Relaxed crystal structures

AgAuBr2Cl2 (C2/c), relaxed in vdW-DF3-opt2:
{"group": "C2/c", "cell": {"a": 12.6, "b": 4.2, "c": 13.225, "beta": 118.38}, "sites": [["Ag", "4e", 0, 0.5251, 0.25], ["Au", "4a", 0, 0, 0], ["Br", "8f", 0.1463, 0.3498, 0.1562], ["Cl", "8f", 0.119, 0.0196, 0.9091]]}

AgAuF4 (I4/mcm), relaxed in vdW-DF3-opt2:
{"group": "I4/mcm", "cell": {"a": 5.746, "c": 10.779}, "sites": [["Ag", "4a", 0, 0, 0.25], ["Au", "4d", 0, 0.5, 0], ["F", "16l", 0.172, 0.672, 0.1286]]}

AgAu3S2 (R-3m), relaxed in vdW-DF3-opt2:
{"group": "R-3m", "cell": {"a": 6.493, "c": 11.397}, "sites": [["Ag", "3a", 0, 0, 0], ["Au", "9e", 0.5, 0, 0], ["S", "6c", 0, 0, 0.2148]]}

AgAuTe4 (P2/c), relaxed in vdW-DF3-opt2:
{"group": "P2/c", "cell": {"a": 9.038, "b": 4.418, "c": 14.797, "beta": 145.47}, "sites": [["Au", "2a", 0, 0, 0], ["Ag", "2e", 0, 0.5129, 0.25], ["Te", "4g", 0.2942, 0.0244, 0.9967], ["Te", "4g", 0.2861, 0.4201, 0.238]]}

AgAu3O4 (P-1), relaxed in vdW-DF3-opt2:
{"group": "P-1", "cell": {"a": 5.973, "b": 3.716, "c": 5.614, "alpha": 89.14, "beta": 110.22, "gamma": 87.78}, "sites": [["Ag", "1a", 0, 0, 0], ["Au", "1g", 0, 0.5, 0.5], ["Au", "1f", 0.5, 0, 0.5], ["Au", "1e", 0.5, 0.5, 0], ["O", "2i", 0.3014, 0.3062, 0.1955], ["O", "2i", 0.3049, 0.2128, 0.7019]]}

AgHg2AuO4 (P-1), relaxed in vdW-DF3-opt2:
{"group": "P-1", "cell": {"a": 5.865, "b": 3.709, "c": 6.131, "alpha": 86.37, "beta": 112.25, "gamma": 85.21}, "sites": [["Hg", "1a", 0, 0, 0], ["Hg", "1g", 0, 0.5, 0.5], ["Au", "1f", 0.5, 0, 0.5], ["Ag", "1e", 0.5, 0.5, 0], ["O", "2i", 0.2508, 0.3061, 0.211], ["O", "2i", 0.2981, 0.1211, 0.6943]]}

AgAuIr2O4 (R-3m), relaxed in vdW-DF3-opt2:
{"group": "R-3m", "cell": {"a": 3.167, "c": 36.716}, "sites": [["Ag", "3a", 0, 0, 0], ["Au", "3b", 0, 0, 0.5], ["Ir", "6c", 0, 0, 0.2495], ["O", "6c", 0, 0, 0.0579], ["O", "6c", 0, 0, 0.4431]]}

AgIrO2 (R-3m), relaxed in vdW-DF3-opt2:
{"group": "R-3m", "cell": {"a": 3.162, "c": 18.506}, "sites": [["Ag", "3a", 0, 0, 0], ["Ir", "3b", 0, 0, 0.5], ["O", "6c", 0, 0, 0.1151]]}

AgAu3O4 (C2/m), relaxed in vdW-DF3-opt2:
{"group": "C2/m", "cell": {"a": 6.562, "b": 6.133, "c": 6.169, "beta": 94.74}, "sites": [["Ag", "2a", 0, 0, 0], ["Au", "2b", 0, 0.5, 0], ["Au", "4h", 0, 0.2498, 0.5], ["O", "4i", 0.1059, 0, 0.6902], ["O", "4i", 0.3959, 0, 0.3011]]}

AgHg2AuO4 (P-1), relaxed in vdW-DF3-opt2:
{"group": "P-1", "cell": {"a": 5.749, "b": 3.727, "c": 6.025, "alpha": 82.61, "beta": 107.19, "gamma": 87.96}, "sites": [["Ag", "1a", 0, 0, 0], ["Hg", "1g", 0, 0.5, 0.5], ["Au", "1f", 0.5, 0, 0.5], ["Hg", "1e", 0.5, 0.5, 0], ["O", "2i", 0.2775, 0.2973, 0.203], ["O", "2i", 0.2649, 0.0952, 0.6804]]}

LuAgAu2O4 (P-1), relaxed in vdW-DF3-opt2:
{"group": "P-1", "cell": {"a": 6.503, "b": 3.465, "c": 5.615, "alpha": 85.45, "beta": 76.69, "gamma": 87.29}, "sites": [["Au", "1a", 0, 0, 0], ["Lu", "1g", 0, 0.5, 0.5], ["Au", "1e", 0.5, 0.5, 0], ["Ag", "1f", 0.5, 0, 0.5], ["O", "2i", 0.7953, 0.3389, 0.8501], ["O", "2i", 0.8384, 0.0299, 0.3579]]}

AgHg2AuO4 (P-1), relaxed in vdW-DF3-opt2:
{"group": "P-1", "cell": {"a": 6.467, "b": 3.608, "c": 5.931, "alpha": 91.75, "beta": 114.35, "gamma": 80.93}, "sites": [["Hg", "1a", 0, 0, 0], ["Ag", "1g", 0, 0.5, 0.5], ["Au", "1f", 0.5, 0, 0.5], ["Hg", "1e", 0.5, 0.5, 0], ["O", "2i", 0.2404, 0.3078, 0.2187], ["O", "2i", 0.3274, 0.1547, 0.7129]]}

AgHg2AuO4 (P-1), relaxed in vdW-DF3-opt2:
{"group": "P-1", "cell": {"a": 3.761, "b": 6.969, "c": 6.038, "alpha": 86.33, "beta": 109.98, "gamma": 58.88}, "sites": [["Au", "1a", 0, 0, 0], ["Ag", "1c", 0, 0.5, 0], ["Hg", "2i", 0.9326, 0.2408, 0.4697], ["O", "2i", 0.2026, 0.1704, 0.2114], ["O", "2i", 0.3706, 0.7104, 0.292]]}
